Relaxed structures: P4/nmm LaCuOS(102) on F-43m InP(110)

1 cell of LaCuOS(102) on 2 of InP(110), with [010] along [1-10]; the film is strained by +5.0% and +1.5% in the plane and −2.3% along its normal. The learned potential PET-MAD placed the film on the substrate, for up to three pairs of terminations. DFT then relaxed up to 6 Å on each side of the interface, with the rest of the substrate held and the rest of the film rigid, and the same atoms of each slab alone.

The interface (14 Cu, 22 In, 14 La, 14 O, 22 P and 14 S atoms), relaxed in r2SCAN+rVV10:
100
Lattice="4.162 0 0 0 11.772 0 0 0 56" pbc="T T F"
P 2.079 4.235 7.334
P 2.079 10.121 7.334
In 4.16 5.468 7.995
In 4.16 11.354 7.995
In 2.084 2.93 9.554
In 2.084 8.816 9.554
P 0.002 1.466 9.654
P 0.002 7.352 9.654
P 2.082 4.383 11.688
In 0.002 5.865 11.748
P 2.082 10.269 11.688
In 0.002 11.752 11.748
P 0 1.472 13.794
In 2.081 2.943 13.794
P 0 7.358 13.794
In 2.081 8.829 13.794
In 0 0 15.875
P 2.081 4.415 15.875
In 0 5.886 15.875
P 2.081 10.3 15.875
P 0 1.472 17.956
In 2.081 2.943 17.956
P 0 7.358 17.956
In 2.081 8.829 17.956
In 0 0 20.037
P 2.081 4.415 20.037
In 0 5.886 20.037
P 2.081 10.3 20.037
P 0 1.472 22.118
In 2.081 2.943 22.118
P 0 7.358 22.118
In 2.081 8.829 22.118
In 4.159 0.018 24.209
P 2.079 4.368 24.223
In 4.16 5.852 24.183
P 2.078 10.331 24.179
P 4.157 7.395 26.204
In 2.076 8.832 26.228
P 4.158 1.451 26.356
In 2.077 2.95 26.369
In 4.153 5.75 28.122
In 4.157 11.527 28.236
P 2.074 4.364 28.431
P 2.076 10.025 28.465
O 4.152 6.654 30.144
Cu 4.128 1.136 30.731
La 4.158 8.908 30.827
S 0.027 3.404 31.125
La 2.05 5.725 31.119
S 2.063 0.218 31.187
O 2.081 8.061 31.639
Cu 1.993 2.401 32.01
O 4.16 9.497 33.098
Cu 3.755 3.913 33.311
S 0.06 6.125 33.667
La 4.157 0.006 33.776
La 2.083 8.601 33.982
S 2.129 2.619 34.304
O 2.078 10.877 34.579
Cu 1.704 4.861 34.689
O 0 0.47 36.063
Cu 0.001 6.402 36.06
La 0.001 2.744 36.598
S 4.162 8.722 36.566
S 2.08 5.398 36.943
La 2.08 11.372 36.91
O 2.081 1.88 37.445
Cu 2.08 7.727 37.45
O 0 3.221 38.89
Cu 0.001 9.153 38.887
La 0.001 5.495 39.425
S 4.162 11.473 39.393
La 2.08 2.351 39.737
S 2.08 8.149 39.77
O 2.081 4.631 40.272
Cu 2.08 10.478 40.277
Cu 0.001 0.132 41.714
O 0 5.972 41.717
S 4.162 2.452 42.219
La 0.001 8.246 42.251
La 2.08 5.102 42.564
S 2.08 10.9 42.597
Cu 2.08 1.457 43.104
O 2.081 7.382 43.099
O 4.161 8.772 44.532
Cu 0.011 2.918 44.552
S 0.006 5.231 44.974
La 4.16 11.055 45.03
S 2.092 1.874 45.413
La 2.078 7.877 45.367
Cu 2.084 4.205 45.903
O 2.08 10.203 45.904
Cu 4.159 5.519 47.291
O 4.16 11.534 47.379
S 0.003 7.933 47.946
La 4.151 2.053 47.972
La 2.076 10.711 48.118
S 2.08 4.51 48.203
Cu 2.082 6.807 48.232
O 2.081 1.162 48.703

The strained slab of P4/nmm LaCuOS(102) alone (14 Cu, 14 La, 14 O and 14 S atoms), relaxed in r2SCAN+rVV10:
56
Lattice="4.162 0 0 0 11.772 0 0 0 32" pbc="T T F"
O 4.118 6.854 6.773
S 4.024 3.51 7.317
Cu 3.2 1.519 7.39
La 1.999 5.997 7.494
La 4.146 9.084 7.493
S 2.172 11.446 7.74
O 2.069 8.175 8.199
Cu 1.439 2.753 8.643
Cu 3.611 3.996 9.593
O 0.01 9.425 9.743
S 0.042 6.112 10.155
La 4.162 11.739 10.239
La 2.088 8.572 10.586
S 2.154 2.589 10.716
Cu 1.694 4.846 11.137
O 2.088 10.858 11.109
O 0.007 0.466 12.541
Cu 0.009 6.397 12.538
S 0.007 8.718 13.044
La 0.009 2.739 13.076
S 2.087 5.394 13.421
La 2.088 11.368 13.388
O 2.089 1.875 13.923
Cu 2.087 7.723 13.928
O 0.007 3.217 15.368
Cu 0.009 9.148 15.365
La 0.009 5.49 15.902
S 0.007 11.469 15.871
La 2.088 2.347 16.215
S 2.087 8.145 16.248
O 2.089 4.627 16.75
Cu 2.087 10.474 16.755
Cu 0.009 0.127 18.192
O 0.007 5.968 18.195
S 0.007 2.448 18.697
La 0.009 8.242 18.729
La 2.088 5.098 19.042
S 2.087 10.896 19.075
Cu 2.087 1.453 19.582
O 2.089 7.378 19.577
Cu 0.019 2.913 21.03
O 0.006 8.768 21.01
S 0.014 5.227 21.452
La 0.005 11.051 21.508
La 2.085 7.873 21.845
S 2.099 1.869 21.89
Cu 2.091 4.201 22.381
O 2.087 10.198 22.382
Cu 0.005 5.515 23.769
O 0.006 11.53 23.857
La 4.159 2.049 24.45
S 0.011 7.929 24.424
La 2.084 10.707 24.596
S 2.088 4.505 24.681
Cu 2.089 6.803 24.71
O 2.089 1.157 25.181
